Relaxed surfaces of HfCa2O4 (Pbca)

Miller indices refer to the conventional cell with roughly a = 5.6 Å, b = 5.8 Å, c = 11.8 Å. A slab's termination, or an adsorbate's site, needn't be the most stable one. Unless it was free, the lattice is the bulk crystal's, which may come from another functional.

A (001) slab (8 Ca, 4 Hf and 16 O atoms), relaxed in r2SCAN:
28
Lattice="5.6333 0 0 0 5.7628 0 0 0 24.9146" pbc="T T F"
O 0.531 2.593 7.528
O 2.286 5.474 7.528
Ca 0.171 0.351 7.701
Ca 2.646 3.233 7.701
O 3.879 1.781 9.084
O 4.571 4.663 9.084
Hf 2.833 0.011 9.469
Hf 5.617 2.893 9.469
O 1.073 1.104 9.853
O 1.743 3.985 9.853
Ca 2.879 2.563 11.333
Ca 5.571 5.445 11.333
O 3.346 0.24 11.479
O 5.104 3.122 11.479
O 0.529 0.24 13.436
O 2.287 3.122 13.436
Ca 0.063 2.563 13.582
Ca 2.754 5.445 13.582
O 3.89 1.104 15.062
O 4.56 3.985 15.062
Hf 0.017 0.011 15.446
Hf 2.8 2.893 15.446
O 1.062 1.781 15.831
O 1.755 4.663 15.831
Ca 2.988 0.351 17.214
Ca 5.462 3.233 17.214
O 3.347 2.593 17.387
O 5.103 5.474 17.387

A (100) slab (16 Ca, 8 Hf and 32 O atoms), relaxed in r2SCAN:
56
Lattice="5.7628 0 0 0 11.8367 0 0 0 25.6858" pbc="T T F"
O 4.859 0.078 7.711
O 3.785 5.997 7.711
O 0.382 4.043 8.002
O 2.499 9.961 8.002
Ca 2.61 4.159 8.301
Ca 0.272 10.077 8.301
Ca 0.257 1.823 8.613
Hf 5.496 5.824 8.643
Ca 2.625 7.741 8.613
Hf 3.149 11.743 8.643
O 2.659 1.906 8.809
O 0.223 7.824 8.809
O 1.685 5.689 9.763
O 1.197 11.607 9.763
O 4.655 5.507 10.408
O 3.989 11.425 10.408
O 5.461 2.021 10.825
O 3.184 7.939 10.825
Ca 3.141 1.833 11.235
Ca 5.503 7.752 11.235
Hf 0.049 0.051 11.416
Hf 2.833 5.969 11.416
Ca 0.288 4.074 11.557
Ca 2.593 9.992 11.557
O 2.618 3.939 11.909
O 0.264 9.857 11.909
O 1.734 0.46 12.555
O 1.148 6.378 12.555
O 4.615 0.46 13.13
O 4.029 6.378 13.13
O 5.499 3.939 13.776
O 3.145 9.857 13.776
Ca 3.17 4.074 14.129
Ca 5.475 9.992 14.129
Hf 2.93 0.051 14.269
Hf 5.714 5.969 14.269
Ca 0.259 1.833 14.451
Ca 2.622 7.752 14.451
O 2.579 2.021 14.861
O 0.302 7.939 14.861
O 1.773 5.507 15.278
O 1.108 11.425 15.278
O 4.566 5.689 15.923
O 4.078 11.607 15.923
O 5.54 1.906 16.877
O 3.104 7.824 16.877
Hf 2.614 5.824 17.043
Hf 0.267 11.743 17.043
Ca 3.138 1.823 17.073
Ca 5.506 7.741 17.073
Ca 5.491 4.159 17.384
Ca 3.153 10.077 17.384
O 3.264 4.043 17.684
O 5.38 9.961 17.684
O 1.978 0.078 17.975
O 0.903 5.997 17.975

A (010) slab (16 Ca, 8 Hf and 32 O atoms), relaxed in r2SCAN:
56
Lattice="5.6333 0 0 0 11.8367 0 0 0 25.952" pbc="T T F"
O 4.664 6.089 7.735
O 1.847 11.666 7.735
O 2.273 7.868 8.443
O 5.09 9.887 8.443
Ca 2.642 1.779 8.559
Ca 5.459 4.139 8.559
Hf 2.99 6.052 8.723
Hf 0.174 11.703 8.723
O 0.348 1.973 8.833
O 3.165 3.945 8.833
Ca 0.111 7.779 8.824
Ca 2.928 9.976 8.824
O 3.933 0.367 9.799
O 1.116 5.551 9.799
O 3.888 6.323 10.463
O 1.071 11.432 10.463
Ca 0.021 1.8 11.205
Ca 2.838 4.119 11.205
O 0.535 7.922 11.325
O 3.351 9.833 11.325
Hf 0.045 5.95 11.516
Hf 2.862 11.805 11.516
O 2.277 1.983 11.672
O 5.093 3.935 11.672
Ca 2.746 7.767 11.905
Ca 5.562 9.988 11.905
O 4.511 0.388 12.691
O 1.694 5.531 12.691
O 4.511 6.306 13.261
O 1.694 11.449 13.261
Ca 2.746 1.849 14.047
Ca 5.562 4.069 14.047
O 2.277 7.901 14.28
O 5.093 9.854 14.28
Hf 0.045 0.032 14.436
Hf 2.862 5.886 14.436
O 0.535 2.003 14.627
O 3.351 3.915 14.627
Ca 0.021 7.718 14.747
Ca 2.838 10.037 14.747
O 3.888 0.404 15.489
O 1.071 5.514 15.489
O 3.933 6.285 16.154
O 1.116 11.47 16.154
Ca 0.111 1.861 17.128
Ca 2.928 4.057 17.128
O 0.348 7.891 17.119
O 3.165 9.864 17.119
Hf 2.99 0.133 17.229
Hf 0.174 5.785 17.229
Ca 2.642 7.697 17.393
Ca 5.459 10.058 17.393
O 2.273 1.95 17.509
O 5.09 3.968 17.509
O 4.664 0.171 18.217
O 1.847 5.747 18.217

A (110) slab (24 Ca, 12 Hf and 48 O atoms), relaxed in r2SCAN with the first 28 atoms held:
84
Lattice="8.0588 0 0 0 11.8367 0 0 0 26.1929" pbc="T T F"
O 6.477 3.93 11.538
O 0.227 6.316 11.667
Ca 6.087 10.005 11.823
O 2.79 7.906 11.872
Ca 1.973 10.005 11.91
O 0.651 0.398 12.082
Hf 2.244 5.918 12.089
Hf 6.273 5.918 12.089
O 3.836 11.439 12.097
Ca 2.514 1.832 12.269
O 1.697 3.93 12.306
Ca 6.458 1.832 12.356
O 4.26 5.521 12.512
O 6.068 7.906 12.64
O 4.509 1.988 13.553
O 6.316 11.439 13.681
Ca 4.118 7.75 13.837
Ca 0.004 7.75 13.924
O 0.821 9.849 13.887
Hf 0.275 0 14.104
Hf 4.304 0 14.104
O 6.741 5.521 14.096
O 1.867 6.316 14.111
O 7.787 1.988 14.32
Ca 0.545 4.086 14.283
Ca 4.49 4.086 14.37
O 2.292 0.398 14.526
O 4.099 9.849 14.655
O 2.452 3.918 7.736
O 4.231 6.324 7.74
O 6.708 7.989 7.953
Ca 6.01 10.083 8.025
O 4.597 0.329 8.056
Hf 2.282 5.797 8.149
Ca 1.525 9.972 8.06
O 7.818 11.411 8.058
Hf 6.176 6.016 8.152
Ca 6.421 1.768 8.25
Ca 2.451 1.877 8.344
O 0.225 5.745 8.435
O 6.069 3.973 8.46
O 2.044 7.954 8.565
O 0.414 1.978 9.415
O 2.197 11.443 9.616
Ca 0.088 7.696 9.79
Ca 3.958 7.779 9.863
O 4.783 9.856 9.888
Hf 4.212 0 10.027
Hf 0.178 0.058 10.062
Ca 0.215 4.1 10.128
O 2.671 5.569 10.077
O 5.832 6.326 10.082
Ca 4.53 4.077 10.17
O 3.683 1.996 10.28
O 6.24 0.442 10.461
O 0.023 9.856 10.504
O 2.495 3.938 15.689
O 4.336 6.36 15.732
O 6.894 7.914 15.913
Ca 6.047 9.995 16.023
O 4.745 0.407 16.111
Hf 2.34 5.976 16.13
Ca 2.304 10.018 16.065
O 7.906 11.487 16.116
Hf 6.365 5.918 16.166
Ca 6.619 1.86 16.33
O 5.794 3.938 16.305
Ca 2.43 1.778 16.403
O 0.321 5.525 16.577
O 2.104 7.896 16.777
O 0.475 2.036 17.628
O 4.507 9.891 17.732
Ca 0.067 7.795 17.849
O 2.293 11.663 17.758
Ca 4.156 7.686 17.943
Hf 4.401 0.097 18.041
Hf 0.236 11.715 18.044
Ca 0.994 4.053 18.133
O 2.759 5.492 18.135
O 5.98 6.248 18.137
O 3.869 2.071 18.24
Ca 4.567 4.165 18.168
O 6.346 0.406 18.453
O 0.066 9.836 18.457

A (001) slab (16 Ca, 8 Hf and 32 O atoms), relaxed in r2SCAN with the first 32 atoms held:
56
Lattice="5.6333 0 0 0 5.7628 0 0 0 36.7512" pbc="T T F"
O 3.354 0.239 11.486
O 5.096 3.12 11.486
O 0.537 0.239 13.428
O 2.28 3.12 13.428
Ca 0.061 2.563 13.584
Ca 2.756 5.444 13.584
O 3.925 1.144 15.019
O 4.525 4.025 15.019
Hf 0 0 15.416
Hf 2.817 2.881 15.416
O 1.108 1.737 15.814
O 1.709 4.619 15.814
Ca 2.877 0.319 17.249
Ca 5.573 3.2 17.249
O 3.354 2.642 17.405
O 5.096 5.524 17.405
O 0.537 2.642 19.347
O 2.28 5.524 19.347
Ca 0.061 0.319 19.503
Ca 2.756 3.2 19.503
O 3.925 1.737 20.937
O 4.525 4.619 20.937
Hf 2.817 0 21.335
Hf 0 2.881 21.335
O 1.108 1.144 21.733
O 1.709 4.025 21.733
Ca 2.877 2.563 23.167
Ca 5.573 5.444 23.167
O 3.354 0.239 23.323
O 5.096 3.12 23.323
O 0.537 0.239 25.265
O 2.28 3.12 25.265
O 0.531 2.592 7.535
O 2.286 5.474 7.535
Ca 0.17 0.351 7.706
Ca 2.646 3.232 7.706
O 3.879 1.779 9.088
O 4.571 4.66 9.088
Hf 2.834 0.009 9.477
Hf 5.616 2.891 9.477
O 1.076 1.105 9.861
O 1.74 3.986 9.861
Ca 2.879 2.558 11.335
Ca 5.571 5.439 11.335
Ca 0.062 2.558 25.416
Ca 2.755 5.439 25.416
O 3.893 1.105 26.891
O 4.557 3.986 26.891
Hf 0.017 0.009 27.275
Hf 2.8 2.891 27.275
O 1.063 1.779 27.663
O 1.754 4.66 27.663
Ca 2.987 0.351 29.045
Ca 5.463 3.232 29.045
O 3.347 2.592 29.216
O 5.103 5.474 29.216
